Relaxed surfaces of La2WO6 (P212121)

Miller indices refer to the conventional cell with roughly a = 5.5 Å, b = 9.4 Å, c = 10.4 Å. A slab's termination, or an adsorbate's site, needn't be the most stable one. Unless it was free, the lattice is the bulk crystal's, which may come from another functional.

A (120) slab (24 La, 72 O and 12 W atoms), relaxed in r2SCAN+U:
108
Lattice="10.3815 0 0 0 14.4447 0 0 0 26.4903" pbc="T T F"
O 5.805 9.264 7.734
O 7.617 0.559 7.939
O 4.772 12.844 8.434
O 7.925 6.823 8.538
O 9.022 2.892 8.582
O 5.405 6.679 8.779
O 9.927 14.027 8.83
O 2.606 3.359 8.917
W 6.618 8.166 8.853
O 0.562 10.195 8.995
W 8.865 1.144 9.097
O 5.275 2.696 9.143
La 9.017 11.574 9.113
O 8.124 9.328 9.177
La 5.587 0.219 9.279
La 6.621 4.68 9.261
La 10.08 7.709 9.408
O 1.559 6.33 9.471
La 4.736 11.021 9.535
La 0.556 3.973 9.937
O 3.348 1.079 10.234
O 2.889 9.338 10.186
O 2.574 11.927 10.242
W 3.744 2.953 10.262
O 7.058 12.125 10.264
O 10.327 1.549 10.442
La 3.522 6.89 10.394
La 1.413 14.088 10.409
O 7.717 1.055 10.494
O 5.863 8.588 10.462
O 4.585 4.726 10.578
W 1.488 10.431 10.644
O 9.592 5.763 10.707
O 0.028 11.935 10.855
O 0.271 9.027 11.244
O 7.358 4.659 11.421
O 2.317 3.556 11.469
O 5.431 13.664 11.472
O 4.804 2.474 11.905
O 5.283 10.93 12.01
W 6.666 12.345 12.13
O 9.789 3.675 12.297
W 8.854 5.429 12.445
O 8.493 7.279 12.472
O 1.739 10.676 12.545
La 8.962 1.389 12.61
O 2.537 7.447 12.581
O 7.821 10.915 12.593
O 0.603 14.293 12.626
O 8.033 13.503 12.658
O 5.113 6.777 12.835
La 6.624 8.805 12.787
La 5.558 4.37 13.013
La 9.939 11.923 13.229
La 4.748 0.619 13.262
La 0.367 8.172 13.478
La 1.433 3.737 13.703
O 10.304 5.766 13.656
O 2.842 13.484 13.832
O 2.631 1.627 13.897
O 6.93 1.866 13.946
O 7.728 5.095 13.909
La 3.771 11.153 13.88
O 5.794 12.694 13.865
O 3.302 5.263 14.018
W 3.663 7.113 14.045
O 4.598 8.867 14.193
W 1.475 0.197 14.36
O 0.093 1.613 14.48
O 9.994 10.069 14.585
O 7.508 8.986 15.021
O 0.241 13.323 15.019
O 2.167 7.883 15.069
O 5.462 3.515 15.246
O 5.219 0.607 15.636
W 6.679 2.112 15.846
O 4.401 6.779 15.783
O 9.775 7.816 15.912
O 0.672 3.954 16.028
O 5.137 10.993 16.048
O 2.526 11.487 15.996
La 8.713 5.652 16.096
La 6.604 12.899 16.081
O 1.867 0.417 16.227
O 7.765 0.615 16.248
W 8.935 9.589 16.229
O 8.08 3.204 16.304
O 8.539 11.463 16.256
La 5.747 8.569 16.553
La 9.927 1.521 16.956
O 6.75 6.212 17.02
La 4.89 4.833 17.082
La 1.43 7.862 17.229
La 0.396 12.323 17.211
O 2.933 3.214 17.313
O 0.084 9.846 17.347
La 3.827 0.968 17.378
W 3.674 11.398 17.393
O 5.752 2.348 17.496
W 1.427 4.376 17.638
O 7.797 9.183 17.574
O 0.214 5.863 17.711
O 4.737 12.96 17.66
O 3.831 9.65 17.908
O 2.734 5.719 17.953
O 9.963 14.143 18.057
O 2.426 11.984 18.552
O 0.615 3.278 18.756

A (102) slab (24 La, 72 O and 12 W atoms), relaxed in r2SCAN+U:
108
Lattice="9.4184 0 0 0 15.0904 0 0 0 27.1098" pbc="T T F"
O 5.258 9.132 7.504
O 1.442 13.748 7.717
O 3.067 11.091 8.286
La 3.675 13.407 8.439
O 3.497 4.509 8.641
O 5.477 11.779 8.69
W 4.607 10.09 8.778
O 8.851 12.34 8.853
O 0.644 4.668 8.993
La 2.118 2.696 9.065
O 3.341 0.546 9.161
O 0.295 0.588 9.174
O 5.748 1.78 9.226
La 2.341 6.45 9.247
O 0.078 8.43 9.168
W 0.457 13.829 9.248
La 1.028 10.316 9.491
O 3.321 8.916 9.609
La 5.544 4.144 9.883
O 5.235 14.133 10.122
O 7.741 5.853 10.155
O 1.866 13.195 10.246
O 7.875 3.34 10.273
O 5.672 9.85 10.347
W 4.767 0.848 10.427
La 7.654 8.193 10.538
W 9.11 4.69 10.629
La 6.966 12.29 10.61
O 3.855 2.619 10.78
O 4.19 6.084 10.812
O 8.593 13.993 10.764
O 0.95 3.068 11.044
O 1.041 6.13 11.035
La 8.505 1.266 11.211
O 8.519 10.464 11.289
O 6.19 1.074 11.693
O 1.545 9.624 11.679
O 3.707 0.364 12.084
La 3.879 9.267 12.08
O 5.814 4.564 12.227
O 5.818 7.572 12.285
O 8.922 4.772 12.522
W 4.659 5.989 12.62
O 0.867 0.675 12.745
O 8.685 8.233 12.679
La 2.208 13.667 12.728
O 3.536 11.557 12.834
La 2.596 2.51 12.877
O 6.012 12.594 12.895
W 0.166 10.044 12.953
O 3.326 7.319 13.157
O 0.59 11.829 13.155
O 3.343 4.815 13.323
La 0.998 6.645 13.34
La 5.707 0.094 13.77
O 8.052 1.924 13.787
O 5.3 10 13.955
O 8.035 14.511 13.953
La 7.305 4.229 14.233
O 1.303 9.236 14.214
W 4.875 11.785 14.157
O 8.245 10.272 14.276
O 5.576 6.064 14.365
La 6.917 8.162 14.382
O 3.976 13.596 14.431
W 9.368 0.75 14.49
O 4.213 1.967 14.588
O 1.109 14.258 14.825
O 1.105 2.175 14.883
O 8.417 6.375 15.026
La 8.589 12.562 15.03
O 1.48 5.665 15.417
O 6.254 12.205 15.431
O 3.809 11.366 15.82
La 3.796 5.472 15.898
O 5.75 0.609 16.075
O 5.659 3.671 16.066
O 8.899 0.655 16.298
O 8.564 4.12 16.33
O 3.884 7.837 16.346
W 4.401 2.048 16.48
La 2.257 9.539 16.5
La 2.944 13.636 16.572
W 0.058 5.891 16.683
O 3.165 3.399 16.837
O 0.963 11.979 16.763
O 6.575 8.634 16.864
O 3.032 0.886 16.955
O 0.526 7.696 16.988
La 0.835 2.595 17.227
O 8.03 12.913 17.501
La 5.737 11.513 17.619
La 7.051 0.289 17.863
O 1.039 4.959 17.884
O 5.004 6.151 17.936
O 8.05 6.192 17.949
W 5.166 8 17.862
O 4.787 13.399 17.942
La 6.827 4.042 18.045
O 5.354 2.071 18.117
O 4.142 9.489 18.256
W 9.316 11.739 18.332
O 0.768 10.05 18.42
O 8.207 2.23 18.469
La 8.384 8.423 18.671
O 7.776 10.738 18.823
O 6.151 8.081 19.393
O 0.548 12.698 19.606

A (112) slab (24 La, 72 O and 12 W atoms), relaxed in r2SCAN+U with the first 39 atoms held:
108
Lattice="10.8946 0 0 -5.3898 14.0505 0 0 0 26.0434" pbc="T T F"
O 8.445 0.075 11.171
O 9.733 2.746 11.228
O -3.526 10.67 11.318
O 0.004 5.981 11.794
O 5.422 12.51 11.842
O 5.367 8.671 11.935
La -3.14 13.172 11.919
O 7.273 2.38 11.984
O 8.107 5.635 12.002
W 5.59 10.516 11.963
O 1.399 1.46 12.138
O 4.096 4.91 12.472
W -1.459 7.042 12.524
O 1.411 12.109 12.607
O 5.097 0.179 12.822
O -0.507 8.601 12.865
La 5.93 6.485 12.981
La 1.723 9.693 13.019
O 3.959 10.702 13.047
O -1.381 11.933 12.97
La 5.043 2.633 13.057
La 1.764 5.048 13.124
La 8.923 3.739 13.277
O -2.967 7.882 13.299
La 3.588 13.162 13.364
O 2.097 7.367 13.72
O 6.467 10.66 13.699
W 1.176 1.657 13.973
O 0.299 3.399 13.958
W 0.083 12.758 13.96
O 2.807 2.754 14.059
O 6.463 4.391 14.143
O -1.084 6.044 14.095
La -2.157 10.014 14.099
O 10.292 1.029 14.186
O -3.474 13.978 14.173
O 0.303 10.936 14.669
O 1.591 13.606 14.726
O 4.616 7.48 14.816
O -3.272 12.995 7.244
O 4.605 0.064 8.065
O 3.002 9.306 8.223
O 2.676 1.71 8.512
O 0.327 8.854 8.54
W -2.547 13.887 8.537
La 5.185 2.345 8.552
O 4.392 4.568 8.644
O -0.867 5.319 8.886
O 7.109 8.139 9.053
O 9.526 1.286 9.151
O 2.211 11.726 9.218
W 1.656 9.915 9.276
O 7.52 3.352 9.381
O 6.68 0.975 9.617
La 7.94 5.836 9.565
La 0.696 6.564 9.648
La 4.796 8.245 9.561
La -2.055 9.646 9.687
La 4.433 13.006 9.666
O -4.178 13.996 9.724
La 0.745 2.364 9.937
O -1.891 12.775 9.939
O 3.138 6.534 9.975
O 4.916 10.592 10.205
O 0.086 10.669 10.282
W 8.177 1.94 10.384
W 3.976 4.878 10.396
La 0.552 12.971 10.528
O 2.116 4.327 10.628
O 5.574 5.962 10.601
O 4.531 3.026 10.669
O -1.571 7.609 10.651
O 2.257 9.045 10.732
O 2.637 9.382 15.303
O 8.324 3.003 15.381
La 4.952 9.952 15.367
O 5.411 2.419 15.463
O 2.526 5.499 15.529
O 4.078 12.199 15.529
O -0.902 13.138 15.484
W 2.75 7.331 15.552
O 1.353 1.768 15.964
W 6.707 3.856 16.077
O 6.917 8.81 16.081
O -1.379 8.903 16.15
La 3.298 3.155 16.422
La -0.764 6.033 16.437
O 7.666 5.452 16.498
O 1.115 7.611 16.474
La -3.165 13.633 16.576
O 5.165 4.762 16.731
La 9.952 2.044 16.77
La 0.864 10.078 16.802
La 6.077 0.5 16.863
O -3.286 11.172 16.882
O 3.723 7.688 17.13
O -0.23 4.154 17.229
La 5.939 7.011 17.169
O 1.884 12.174 17.229
W 3.752 12.717 17.256
O 5.391 13.728 17.283
O 3.768 1.088 17.393
W -2.567 9.575 17.421
O 6.93 2.798 17.518
O 8.38 0.372 17.663
O 4.292 11.357 18.214
O -1.135 10.225 18.311
O 7.586 8.383 18.544

A (012) slab (24 La, 72 O and 12 W atoms), relaxed in r2SCAN+U with the first 48 atoms held:
108
Lattice="5.4759 0 0 0 21.5081 0 0 0 30.6067" pbc="T T F"
La 2.873 20.638 12.118
O 1.379 13.153 12.199
O 3.097 2.943 12.367
O 1.793 7.257 12.366
O 4.488 18.835 12.547
La 5.326 2.277 12.75
La 2.588 5.085 13.31
O 1.75 10.035 13.513
O 4.531 0.105 13.695
O 0.359 4.419 13.694
La 0.135 8.232 13.943
O 4.117 15.717 13.862
O 3.683 11.659 14.135
La 5.341 13.513 14.118
O 1.559 15.285 14.221
O 1.62 20.379 14.226
La 0.15 17.573 14.266
O 0.988 1.498 14.735
O 4.097 6.418 14.664
O 2.379 17.605 15.034
O 3.856 3.742 15.145
W 2.513 10.622 15.142
W 0.225 21.316 15.108
O 1.179 6.345 15.221
O 3.917 9.266 15.386
W 5.251 4.988 15.465
O 1.118 11.868 15.462
W 2.963 15.803 15.498
O 5.117 19.514 15.573
O 1.359 9.192 15.943
O 3.726 14.113 15.872
La 2.888 19.546 16.341
O 4.297 0.326 16.386
O 4.358 16.739 16.381
La 2.603 2.098 16.489
O 0.945 3.952 16.471
La 2.873 7.378 16.664
O 1.379 21.402 16.745
O 3.097 11.192 16.913
O 1.793 15.505 16.912
O 4.488 5.575 17.093
La 5.326 10.526 17.296
La 2.588 13.333 17.856
O 1.75 18.284 18.059
O 4.531 8.354 18.241
O 0.359 12.667 18.24
O 4.117 2.457 18.408
La 0.135 16.481 18.489
O 1.537 20.287 8.064
La 2.392 18.525 8.825
O 1.667 1.907 9.014
O 0.277 17.598 9.205
O 4.313 7.525 9.479
La 0.29 21.465 9.463
O 3.64 3.65 9.695
O 1.803 6.687 9.736
O 0.548 14.342 9.687
La 0.061 9.466 9.828
La 5.326 5.241 9.93
O 4.486 11.636 10.021
O 1.463 11.67 10.094
O 4.104 19.663 10.088
W 2.554 2.421 10.5
O 2.265 9.229 10.457
O 3.895 1.084 10.721
W 0.251 12.94 10.654
O 3.616 17.061 10.661
O 1.195 19.474 10.797
W 2.931 7.519 10.861
W 5.174 18.149 10.865
O 1.089 3.675 10.996
O 1.365 0.926 11.418
O 4.003 6.117 11.615
O 4.449 8.984 11.781
La 2.982 11.177 11.83
O 4.301 13.433 11.878
O 0.76 16.966 11.901
La 2.631 15.451 11.993
La 5.369 0.16 18.614
O 1.563 2.178 18.728
O 3.498 20.152 18.706
La 0.244 4.433 18.777
O 1.711 6.627 18.826
O 1.265 9.494 18.992
O 4.103 14.685 19.188
O 3.827 11.935 19.611
W 0.193 8.091 19.746
W 2.436 18.969 19.741
O 3.933 17.644 19.81
O 1.157 14.527 19.886
O 0.878 20.058 19.945
W 2.989 2.67 19.953
O 5.003 6.382 20.15
W 5.292 13.19 20.107
O 4.201 3.94 20.513
O 1.366 17.456 20.518
O 1.748 3.975 20.586
La 2.589 10.369 20.676
La 2.799 6.145 20.779
O 3.286 1.268 20.919
O 4.541 8.924 20.871
O 0.902 11.96 20.911
O 1.575 8.086 21.128
La 3.028 15.654 21.143
O 3.014 19.52 21.402
O 4.405 13.704 21.593
La 5.13 18.594 21.781
O 4.275 16.832 22.543

A (012) slab (40 La, 120 O and 20 W atoms), relaxed in r2SCAN+U with the first 48 atoms held:
180
Lattice="5.4759 0 0 0 21.5081 0 0 0 39.6988" pbc="T T F"
La 2.873 7.378 16.664
O 1.379 21.402 16.745
O 3.097 11.192 16.913
O 1.793 15.505 16.912
O 4.488 5.575 17.093
La 5.326 10.526 17.296
La 2.588 13.333 17.856
O 1.75 18.284 18.059
O 4.531 8.354 18.241
O 0.359 12.667 18.24
O 4.117 2.457 18.408
La 0.135 16.481 18.489
La 5.341 0.253 18.664
O 3.683 19.907 18.681
O 1.559 2.025 18.767
La 0.15 4.313 18.812
O 1.62 7.12 18.772
O 4.097 14.667 19.21
O 0.988 9.747 19.281
O 2.379 4.345 19.58
W 0.225 8.056 19.655
O 3.856 11.991 19.691
W 2.513 18.871 19.688
O 1.179 14.593 19.767
O 3.917 17.514 19.932
W 2.963 2.543 20.044
W 5.251 13.237 20.011
O 1.118 20.117 20.008
O 5.117 6.255 20.119
O 3.726 0.853 20.418
O 1.359 17.441 20.489
O 4.358 3.48 20.927
La 2.888 6.286 20.887
O 4.297 8.574 20.932
La 2.603 10.346 21.035
O 0.945 12.2 21.017
La 2.873 15.627 21.21
O 1.379 8.143 21.291
O 1.793 2.246 21.458
O 3.097 19.44 21.459
O 4.488 13.824 21.639
La 5.326 18.774 21.842
La 2.588 0.074 22.402
O 1.75 5.024 22.606
O 4.531 16.602 22.787
O 0.359 20.916 22.786
La 0.135 3.221 23.035
O 4.117 10.706 22.954
O 1.583 20.311 8.051
La 2.44 18.55 8.813
O 1.784 1.921 9.012
O 0.325 17.608 9.182
O 4.43 7.551 9.469
O 0.309 14.327 9.538
La 0.368 21.494 9.465
O 3.758 3.662 9.704
O 1.972 6.586 9.738
La 0.049 9.563 9.763
La 5.408 5.296 9.966
O 4.376 11.659 9.979
O 1.359 11.685 10.088
O 4.159 19.689 10.075
O 2.281 9.223 10.351
W 2.65 2.452 10.499
W 0.124 12.98 10.596
O 3.651 17.09 10.636
O 3.992 1.109 10.745
W 3.012 7.557 10.834
W 5.209 18.159 10.83
O 1.242 19.488 10.786
O 1.196 3.692 11.002
O 1.464 0.948 11.415
O 4.136 6.212 11.665
O 4.446 9.057 11.741
La 2.902 11.216 11.82
O 4.221 13.424 11.875
O 0.779 16.981 11.882
La 2.637 15.452 12
O 1.3 13.291 12.075
La 2.956 20.658 12.116
O 1.91 7.325 12.337
O 3.211 2.997 12.377
O 4.518 18.837 12.54
La 5.415 2.282 12.724
La 2.655 5.078 13.319
O 1.633 10.13 13.511
O 4.569 0.124 13.684
O 0.392 4.441 13.711
La 0.093 8.21 13.829
O 4.101 15.697 13.835
O 3.66 11.66 14.132
La 5.327 13.519 14.18
O 1.561 15.255 14.228
La 0.124 17.614 14.209
O 1.642 20.389 14.237
O 4.119 6.448 14.69
O 1 1.512 14.763
O 2.385 17.593 14.994
W 0.243 21.326 15.106
O 3.874 3.775 15.161
O 1.198 6.372 15.213
W 2.487 10.619 15.152
O 3.887 9.278 15.339
W 5.286 5.011 15.47
O 1.118 11.914 15.502
W 2.95 15.82 15.507
O 5.115 19.519 15.564
O 1.339 9.207 15.914
O 3.735 14.123 15.874
La 2.892 19.563 16.331
O 4.298 0.323 16.382
O 4.356 16.738 16.369
La 2.623 2.117 16.481
O 0.976 3.982 16.488
O 3.714 6.618 23.211
La 5.361 8.483 23.218
O 1.56 10.277 23.317
O 1.618 15.369 23.33
La 0.154 12.545 23.368
O 4.077 1.393 23.785
O 0.997 17.985 23.825
O 2.377 12.589 24.135
W 2.548 5.589 24.228
W 0.212 16.288 24.191
O 3.856 20.194 24.197
O 1.15 1.321 24.36
O 3.936 4.228 24.486
O 1.136 6.825 24.538
W 5.225 21.489 24.547
W 2.981 10.781 24.593
O 5.123 14.515 24.705
O 3.738 9.088 24.936
O 1.381 4.152 25.009
O 4.38 11.719 25.462
La 2.862 14.493 25.49
O 4.299 16.853 25.471
La 2.589 18.588 25.518
O 0.922 20.447 25.567
La 2.831 2.39 25.869
O 1.363 16.41 25.864
O 3.13 6.159 25.988
O 1.831 10.475 26.015
O 4.371 0.47 26.187
La 5.393 5.522 26.38
La 2.677 8.317 26.975
O 1.78 13.271 27.158
O 0.473 7.603 27.322
O 4.648 3.274 27.362
La 0.218 11.45 27.583
O 4.038 18.816 27.624
La 5.375 16.656 27.699
O 3.517 15.126 27.817
O 1.483 18.684 27.824
La 0.164 20.892 27.879
O 1.708 1.542 27.958
O 1.398 4.387 28.034
O 4.202 9.652 28.284
O 3.934 6.907 28.697
W 0.274 3.043 28.865
O 3.98 12.62 28.913
W 2.471 13.949 28.869
O 1.254 9.491 28.954
O 0.913 15.018 29.062
W 2.862 19.128 29.103
W 5.388 8.147 29.199
O 5.019 1.377 29.348
O 1.421 12.419 29.624
O 4.097 20.422 29.61
La 2.67 5.304 29.733
O 1.638 20.449 29.72
La 2.787 1.036 29.936
O 4.71 4.013 29.96
O 1.02 6.938 29.994
O 1.692 3.049 30.23
La 3.106 10.614 30.234
O 3.047 17.781 30.161
O 3.063 14.499 30.517
O 4.522 8.679 30.687
La 5.178 13.558 30.886
O 4.321 11.797 31.648

A (121) slab (32 La, 96 O and 16 W atoms), relaxed in r2SCAN+U with the first 59 atoms held:
144
Lattice="11.7372 0 0 -5.1096 13.5108 0 0 0 28.9797" pbc="T T F"
O 1.306 3.331 12.104
La 5.372 12.638 12.066
W 0.914 9.065 12.222
O 4.804 10.172 12.187
O 6.597 4.327 12.295
W 6.573 9.302 12.549
O 7.228 11.075 12.459
La 1.932 5.66 12.638
O 8.341 8.729 12.58
La -2.108 10.868 12.642
La 2.489 1.286 12.655
O 5.717 7.561 12.744
O -0.097 1.133 12.912
W -0.464 2.994 12.983
La -1.818 6.856 13.011
O 4.26 4.973 13.074
O 2.281 8.057 13.055
O 1.591 10.563 13.09
W 5.195 3.327 13.211
La 1.622 13.045 13.25
O 6.618 1.981 13.395
O -0.351 4.92 13.364
O 9.506 2.979 13.557
O -0.509 8.919 13.572
O -0.705 12.629 13.949
O 3.905 12.34 14.01
O 3.828 2.522 14.242
La 3.621 9.678 14.247
O 6.206 9.426 14.407
O 8.064 6.506 14.585
O -3.042 13.425 14.573
O 0.393 2.847 14.729
La 5.663 6.329 14.797
O 5.887 3.921 14.996
O 1.964 5.89 15.114
O -2.333 10.737 15.055
La 7.927 2.6 15.442
O -1.249 6.803 15.48
O 7.359 0.134 15.564
W -1.64 12.538 15.598
O 4.042 7.8 15.672
O 9.783 1.037 15.835
W 4.018 12.775 15.925
La 0.447 0.83 16.019
La -0.066 4.758 16.031
La -0.623 9.133 16.014
O 5.786 12.201 15.956
O 3.162 11.034 16.12
O 9.086 4.605 16.288
W 8.719 6.466 16.359
La 7.365 10.328 16.388
O -0.274 11.53 16.432
O 4.146 0.525 16.466
O 1.705 8.446 16.45
La 4.177 3.007 16.627
W 2.64 6.8 16.587
O -2.905 8.393 16.74
O 4.063 5.454 16.771
O 6.951 6.452 16.934
O 2.957 6.435 7.622
O -3.89 13.307 7.907
O -0.188 9.42 8.143
O 1.973 12.493 8.348
La 5.62 12.527 8.3
O 5.891 10.23 8.409
O 2.723 3.739 8.502
O -0.973 5.367 8.834
O 7.568 6.619 8.77
O -1.277 13.443 8.823
La 7.971 9.141 8.915
O 9.243 0.696 8.983
W 3.297 5.487 9.035
O 8.369 4.085 9.226
La 0.231 7.615 9.231
La -0.034 11.321 9.241
La 4.442 2.145 9.332
O 4.951 4.652 9.346
W 9.057 5.74 9.448
O -2.71 11.211 9.377
W -3.035 13.08 9.51
La 0.671 3.342 9.687
O -2.049 7.624 9.71
O 6.739 1.46 9.778
W 2.64 13.377 9.77
O 2.117 1.492 10.041
La 4.201 9.506 9.97
O 4.059 11.86 10.049
O 1.759 5.445 10.131
O 3.953 6.91 10.146
O -4.832 12.915 10.226
O 1.831 9.159 10.548
O 6.48 8.749 10.654
La 6.074 6.159 10.887
O 1.369 12.482 10.9
O -1.109 3.074 11.191
O -0.48 9.972 11.208
La 8.224 2.815 11.323
O 8.781 5.62 11.253
O -2.285 12.872 11.362
O 8.49 0.471 11.631
O 4.483 2.478 11.692
O 0.232 7.262 11.699
O -3.093 12.418 16.939
O 6.544 2.339 17.439
O 1.826 2.51 17.434
O 1.27 5.983 17.628
La 1.016 13.208 17.749
O 3.714 12.904 17.828
O -0.532 3.412 17.979
O 5.636 9.778 17.986
O -2.279 6.3 18.137
La 3.158 9.806 18.275
O 0.172 0.617 18.429
O 3.344 7.405 18.354
O -0.769 9.325 18.4
O -3.693 10.343 18.83
O 4.748 3.673 18.856
La 5.269 5.974 18.87
W 0.824 2.49 19.066
O 7.298 4.497 19.226
O 1.619 11.356 19.2
O -0.835 11.916 19.287
La -3.053 12.641 19.263
W 6.583 2.697 19.433
O 5.583 1.129 19.501
La 9.706 4.383 19.503
La 10 0.261 19.649
La -2.399 8.077 19.608
O 8.289 2.023 19.68
W 6.271 10.061 19.694
W 0.07 10.311 19.676
O 1.395 8.937 19.846
O 1.394 4.02 19.896
La 1.49 6.536 19.928
O 2.162 1.515 20.003
O -0.642 2.241 20.267
O 4.557 10.091 20.271
O 6.534 11.847 20.276
O -0.969 6.342 20.379
O 6.921 8.508 20.376
O 3.614 5.58 20.573
La 3.647 3.359 20.828
O 5.97 3.126 21.111
O -0.908 9.834 21.077

A (010) slab (16 La, 48 O and 8 W atoms), relaxed in r2SCAN+U:
72
Lattice="5.4759 0 0 0 10.3815 0 0 0 33.911" pbc="T T F"
O 5.019 0.363 8.377
O 1.76 1.496 8.509
O 1.899 7.887 8.546
La 2.602 3.644 8.829
O 3.784 5.771 8.95
La 2.97 9.873 8.987
O 1.226 5.36 9.155
O 4.723 2.906 9.427
W 0.251 1.349 9.744
W 2.466 6.73 9.824
O 3.639 8.084 10.476
O 1.355 0.066 10.713
O 1.349 2.7 10.785
O 4.329 0.646 10.892
La 5.315 4.857 10.948
O 1.147 7.032 11.233
O 3.006 5.226 11.252
La 5.353 8.901 12.013
La 2.595 1.411 12.535
O 3.848 3.332 13.338
O 0.316 4.999 13.263
O 3.76 7.702 13.391
La 2.583 5.609 13.547
O 1.569 9.757 13.567
O 4.109 10.261 13.766
O 0.911 2.301 14.085
W 5.233 3.684 14.592
W 2.958 8.874 14.645
O 1.767 7.504 15.031
O 4.073 5.064 15.44
La 0.15 0.425 15.586
O 1.171 4.521 15.65
O 4.5 2.539 15.896
O 4.348 8.569 15.905
O 2.369 10.148 15.995
La 0.128 6.58 16.647
La 2.866 3.802 17.264
O 5.107 0.234 17.916
O 1.61 1.812 18.006
O 1.762 7.843 18.015
O 3.909 5.861 18.261
La 2.888 9.957 18.325
O 1.335 5.317 18.471
O 4.505 2.878 18.881
W 0.22 1.507 19.266
W 2.495 6.697 19.319
O 3.649 8.081 19.826
O 1.371 0.12 20.145
O 4.307 0.624 20.344
La 5.321 4.773 20.364
O 1.022 2.679 20.52
O 3.054 5.383 20.648
O 1.11 7.049 20.573
La 5.332 8.971 21.376
La 2.615 1.48 21.898
O 3.885 3.35 22.678
O 0.268 5.155 22.659
La 2.577 5.525 22.964
O 1.591 9.736 23.019
O 4.087 7.682 23.126
O 4.093 10.316 23.198
O 0.901 2.298 23.435
W 5.204 3.652 24.087
W 2.989 9.032 24.167
O 1.985 7.475 24.484
O 3.964 5.021 24.756
La 0.232 0.509 24.924
O 1.046 4.61 24.961
La 5.34 6.737 25.082
O 4.637 2.495 25.365
O 4.498 8.885 25.402
O 2.281 10.018 25.534

A (011) slab (16 La, 48 O and 8 W atoms), relaxed in r2SCAN+U:
72
Lattice="5.4759 0 0 0 14.0172 0 0 0 29.3013" pbc="T T F"
O 3.411 1.71 7.634
O 4.068 13.166 8.459
O 4.373 9.106 8.588
O 1.542 13.003 8.573
W 2.722 0.422 8.689
La 5.162 3.345 8.717
O 3.991 5.526 8.86
La 3.173 10.854 8.953
O 1.371 4.92 9.124
O 1.122 1.496 9.201
La 5.356 7.362 9.601
W 2.781 5.287 10.32
O 3.299 0.614 10.41
O 3.741 3.541 10.43
O 2.141 7.079 10.396
La 0.026 13.628 10.447
O 1.765 10.034 10.739
O 4.631 11.372 10.684
O 4.155 6.061 11.528
O 5.166 8.766 11.573
O 1.737 4.506 11.72
W 0.334 10.538 11.913
La 2.551 2.243 12.049
O 0.371 1.321 12.114
O 1.123 12.28 12.079
La 2.93 8.376 12.328
O 3.823 0.292 13.268
O 4.402 10.655 13.26
La 0.054 4.959 13.395
O 1.452 10.052 13.427
O 1.718 6.774 13.61
O 4.087 2.964 13.691
La 2.658 12.313 13.932
W 5.244 1.34 13.965
O 1.148 2.72 14.143
O 0.949 0.055 14.605
O 3.687 8.077 14.696
O 3.886 5.412 15.158
W 2.506 6.792 15.336
La 5.396 9.836 15.369
O 1.349 5.168 15.61
O 4.456 1.358 15.691
La 2.792 3.173 15.907
O 4.19 12.097 15.874
O 1.085 7.84 16.033
O 1.664 11.494 16.042
La 0.192 13.773 16.974
O 3.109 6.811 17.187
O 3.861 9.869 17.223
La 5.289 5.889 17.252
W 3.072 11.611 17.389
O 4.475 3.626 17.581
O 2.428 13.383 17.729
O 1.417 2.071 17.773
O 1.893 10.777 18.617
O 4.503 12.115 18.563
O 4.879 1.053 18.905
O 1.003 4.591 18.872
O 0.561 7.518 18.892
La 2.764 8.521 18.855
W 0.043 2.845 18.981
La 2.618 0.77 19.701
O 3.86 6.636 20.1
O 4.109 3.212 20.177
La 0.435 11.295 20.348
O 1.253 2.606 20.441
La 2.424 4.787 20.584
W 5.46 7.71 20.612
O 4.28 9.146 20.729
O 1.635 13.043 20.713
O 1.33 8.983 20.842
O 0.673 6.422 21.667
